Relaxed structures: P212121 GeF2(100) on Pnma NdRhO3(100)

1 cell of GeF2(100) on 1 of NdRhO3(100), with [010] along [001]; the film is strained by +5.0% and −2.3% in the plane and −1.9% along its normal. The learned potential PET-MAD placed the film on the substrate, for up to three pairs of terminations. DFT then relaxed up to 6 Å on each side of the interface, with the rest of the substrate held and the rest of the film rigid, and the same atoms of each slab alone.

The interface (36 F, 18 Ge, 16 Nd, 48 O and 16 Rh atoms), relaxed in r2SCAN+rVV10:
134
Lattice="5.3421 0 0 0 7.7688 0 0 0 57.6" pbc="T T F"
O 4.452 0.139 7.056
O 4.451 3.74 7.059
Nd 0.065 5.823 7.638
O 2.324 1.937 7.879
Rh 2.846 0.076 8.174
Rh 2.843 3.796 8.174
O 3.183 5.822 8.211
Nd 5.3 1.939 8.316
O 1.024 4.241 9.248
O 1.027 7.4 9.25
O 3.646 0.324 9.987
O 3.644 3.563 9.99
Nd 2.526 5.825 10.598
O 0.54 1.94 10.716
Rh 0.02 0.004 11.014
Rh 0.021 3.874 11.016
O 4.812 5.824 11.207
Nd 2.769 1.942 11.491
O 1.685 4.293 12.22
O 1.685 7.36 12.22
O 4.356 0.408 12.848
O 4.356 3.476 12.848
Nd 0.135 5.827 13.543
O 2.085 1.942 13.795
Rh 2.671 0 13.989
Rh 2.671 3.884 13.989
O 3.257 5.827 14.184
Nd 5.208 1.942 14.436
O 0.986 4.293 15.131
O 0.986 7.36 15.131
O 3.657 0.408 15.759
O 3.657 3.476 15.759
Nd 2.537 5.827 16.455
O 0.586 1.942 16.707
Rh 0 0 16.901
Rh 0 3.884 16.901
O 4.756 5.827 17.095
Nd 2.806 1.942 17.347
O 1.685 4.293 18.043
O 1.685 7.36 18.043
O 4.356 0.408 18.671
O 4.356 3.476 18.671
Nd 0.135 5.827 19.366
O 2.085 1.942 19.618
Rh 2.671 0 19.812
Rh 2.671 3.884 19.812
O 3.257 5.827 20.006
Nd 5.208 1.942 20.258
O 0.986 4.293 20.954
O 0.986 7.36 20.954
O 3.657 0.408 21.582
O 3.657 3.476 21.582
Nd 2.537 5.827 22.278
O 0.586 1.942 22.529
Rh 0 0 22.724
Rh 0 3.884 22.724
O 4.756 5.827 22.918
Nd 2.806 1.942 23.17
O 1.685 4.293 23.866
O 1.685 7.36 23.866
O 4.349 0.395 24.491
O 4.344 3.483 24.485
Nd 0.088 5.838 25.207
O 2.086 1.939 25.424
Rh 2.667 0.005 25.646
Rh 2.655 3.877 25.627
O 3.203 5.824 25.887
Nd 5.205 1.942 26.051
O 0.95 4.229 26.669
O 1 7.356 26.775
O 3.66 0.45 27.419
O 3.613 3.477 27.425
Nd 2.575 5.827 28.19
O 0.637 1.959 28.311
O 4.816 5.86 28.441
Rh 0.051 0.025 28.496
Rh 0.02 3.909 28.457
Nd 2.829 1.967 29.039
O 1.684 4.087 29.686
O 1.726 7.573 29.655
F 4.329 0.582 30.195
Ge 0.168 4.171 30.75
F 3.194 5.82 30.897
Ge 2.124 7.194 31.428
F 0.526 5.709 31.596
F 0.611 3.119 32.096
Ge 2.963 2.631 32.981
F 5.161 7.479 33.832
F 2.589 4.117 33.927
F 1.798 1.633 34.002
F 4.365 2.209 34.274
Ge 0.342 4.842 35.006
Ge 0.158 0.838 35.162
F 1.503 6.065 35.835
F 3.391 0.159 35.987
F 0.812 3.594 36.283
F 4.192 5.435 36.42
Ge 2.851 2.788 37.197
Ge 3.025 6.669 37.261
F 1.675 1.56 38.038
F 5.107 7.438 38.069
F 2.435 3.966 38.545
F 4.358 2.09 38.578
Ge 0.18 0.85 39.42
Ge 0.351 4.73 39.365
F 3.435 0.073 40.231
F 1.509 5.979 40.197
F 0.755 3.544 40.712
F 4.192 5.435 40.746
Ge 2.851 2.788 41.523
Ge 3.025 6.669 41.587
F 1.675 1.56 42.364
F 5.107 7.438 42.395
F 4.358 2.09 42.904
F 2.435 3.966 42.871
Ge 0.18 0.85 43.745
Ge 0.351 4.73 43.691
F 1.509 5.979 44.523
F 3.435 0.073 44.557
F 0.719 3.51 45
F 4.145 5.41 45.142
Ge 2.987 6.665 45.902
Ge 2.87 2.766 46.044
F 1.608 1.641 46.947
F 5.085 7.49 46.924
F 2.477 4.111 47.204
F 4.301 2.162 47.485
Ge 0.277 4.666 48.21
Ge 0.179 0.912 48.251
F 1.514 5.96 49.109
F 3.329 0.082 49.306
F 0.73 3.449 49.412
F 4.186 5.387 49.609
Ge 2.876 6.484 50.39

The strained slab of P212121 GeF2(100) alone (36 F and 18 Ge atoms), relaxed in r2SCAN+rVV10:
54
Lattice="5.3421 0 0 0 7.7688 0 0 0 33.6" pbc="T T F"
Ge 0.196 4.897 6.941
F 1.492 5.98 7.729
F 3.373 0.167 7.906
F 0.644 3.525 8.027
F 4.181 5.422 8.227
Ge 2.816 2.717 9.027
Ge 2.958 6.723 9.121
F 1.622 1.47 9.817
F 5.103 7.317 10.08
F 2.388 3.925 10.344
F 4.278 2.03 10.363
Ge 0.165 0.885 11.254
Ge 0.324 4.759 11.341
F 1.492 5.974 12.156
F 3.371 0.144 12.282
F 0.745 3.518 12.635
F 4.185 5.443 12.743
Ge 2.843 2.795 13.52
Ge 3.017 6.676 13.584
F 1.667 1.567 14.362
F 5.099 7.446 14.392
F 4.351 2.098 14.901
F 2.427 3.973 14.869
Ge 0.172 0.858 15.743
Ge 0.344 4.737 15.689
F 1.501 5.987 16.521
F 3.428 0.081 16.554
F 0.748 3.552 17.035
F 4.185 5.443 17.069
Ge 2.843 2.795 17.846
Ge 3.017 6.676 17.91
F 1.667 1.567 18.688
F 5.099 7.446 18.718
F 4.351 2.098 19.227
F 2.427 3.973 19.195
Ge 0.344 4.737 20.015
Ge 0.172 0.858 20.069
F 1.501 5.987 20.847
F 3.428 0.081 20.88
F 0.711 3.517 21.324
F 4.138 5.418 21.466
Ge 2.979 6.673 22.226
Ge 2.862 2.774 22.368
F 5.077 7.498 23.247
F 1.601 1.649 23.27
F 2.469 4.119 23.527
F 4.293 2.17 23.808
Ge 0.27 4.673 24.534
Ge 0.171 0.92 24.575
F 1.506 5.968 25.433
F 3.321 0.09 25.629
F 0.723 3.457 25.735
F 4.178 5.394 25.933
Ge 2.869 6.491 26.713

The interface (36 F, 18 Ge, 16 Nd, 48 O and 16 Rh atoms), relaxed in r2SCAN+rVV10:
134
Lattice="5.3421 0 0 0 7.7688 0 0 0 57.6" pbc="T T F"
O 0.737 3.733 6.926
O 4.397 0.103 6.955
Nd 5.318 5.808 7.614
O 2.444 1.857 7.707
O 3.002 5.692 8.074
Rh 2.789 7.741 8.101
Nd 5.215 1.9 8.182
Rh 2.333 3.689 8.175
O 0.981 7.432 9.148
O 0.996 4.467 9.386
O 3.762 3.406 9.731
O 3.641 0.295 9.899
O 0.562 1.937 10.613
Nd 2.575 5.853 10.56
Rh 0.026 0.008 10.944
Rh 0.01 3.849 10.99
O 4.814 5.814 11.16
Nd 2.803 1.961 11.384
O 1.685 4.293 12.152
O 1.685 7.36 12.152
O 4.356 0.408 12.78
O 4.356 3.476 12.78
Nd 0.135 5.827 13.475
O 2.085 1.942 13.727
Rh 2.671 0 13.921
Rh 2.671 3.884 13.921
O 3.257 5.827 14.116
Nd 5.208 1.942 14.367
O 0.986 4.293 15.063
O 0.986 7.36 15.063
O 3.657 0.408 15.691
O 3.657 3.476 15.691
Nd 2.537 5.827 16.387
O 0.586 1.942 16.639
Rh 0 0 16.833
Rh 0 3.884 16.833
O 4.756 5.827 17.027
Nd 2.806 1.942 17.279
O 1.685 4.293 17.975
O 1.685 7.36 17.975
O 4.356 0.408 18.602
O 4.356 3.476 18.602
Nd 0.135 5.827 19.298
O 2.085 1.942 19.55
Rh 2.671 0 19.744
Rh 2.671 3.884 19.744
O 3.257 5.827 19.938
Nd 5.208 1.942 20.19
O 0.986 4.293 20.886
O 0.986 7.36 20.886
O 3.657 0.408 21.514
O 3.657 3.476 21.514
Nd 2.537 5.827 22.21
O 0.586 1.942 22.461
Rh 0 0 22.656
Rh 0 3.884 22.656
O 4.756 5.827 22.85
Nd 2.806 1.942 23.102
O 1.685 4.293 23.797
O 1.685 7.36 23.797
O 4.36 0.395 24.435
O 4.367 3.474 24.428
Nd 0.115 5.814 25.131
O 2.078 1.931 25.355
Rh 2.672 0 25.574
Rh 2.669 3.864 25.558
O 3.231 5.818 25.821
Nd 5.213 1.939 26.015
O 1.024 4.286 26.695
O 1.01 7.324 26.714
O 3.618 3.433 27.293
O 3.655 0.417 27.357
Nd 2.539 5.775 28.073
O 0.65 1.956 28.284
Rh 0.029 3.934 28.442
Rh 0.038 7.762 28.423
O 4.745 5.857 28.48
Nd 2.863 1.903 28.978
O 1.669 7.492 29.614
O 4.069 3.683 30.044
F 4.312 0.451 30.115
Ge 0.302 4.323 30.671
F 2.234 5.412 31.091
F 5.192 5.881 31.439
Ge 1.619 7.166 31.422
F 0.593 3.356 32.093
Ge 2.961 2.56 33.038
F 5.179 7.358 33.905
F 1.726 1.564 34.016
F 2.613 4.018 34.037
F 4.365 2.102 34.322
Ge 0.351 4.756 35.086
Ge 0.17 0.75 35.218
F 1.511 5.98 35.912
F 3.387 0.072 36.056
F 0.814 3.499 36.355
F 4.202 5.35 36.494
Ge 2.861 2.702 37.271
Ge 3.035 6.584 37.335
F 1.684 1.474 38.112
F 5.117 7.353 38.142
F 2.445 3.88 38.62
F 4.368 2.005 38.652
Ge 0.361 4.645 39.439
Ge 0.19 0.765 39.494
F 1.518 5.894 40.271
F 3.445 7.756 40.305
F 0.765 3.459 40.786
F 4.202 5.35 40.82
Ge 2.861 2.702 41.597
Ge 3.035 6.584 41.661
F 1.684 1.474 42.438
F 5.117 7.353 42.469
F 2.445 3.88 42.946
F 4.368 2.005 42.978
Ge 0.19 0.765 43.819
Ge 0.361 4.645 43.765
F 1.518 5.894 44.597
F 3.445 7.756 44.631
F 0.729 3.424 45.074
F 4.155 5.325 45.216
Ge 2.997 6.58 45.976
Ge 2.88 2.681 46.118
F 1.618 1.556 47.021
F 5.095 7.405 46.998
F 2.487 4.026 47.278
F 4.311 2.077 47.559
Ge 0.189 0.827 48.325
Ge 0.287 4.58 48.284
F 1.524 5.875 49.183
F 3.339 7.766 49.38
F 0.74 3.364 49.486
F 4.196 5.302 49.683
Ge 2.886 6.399 50.464
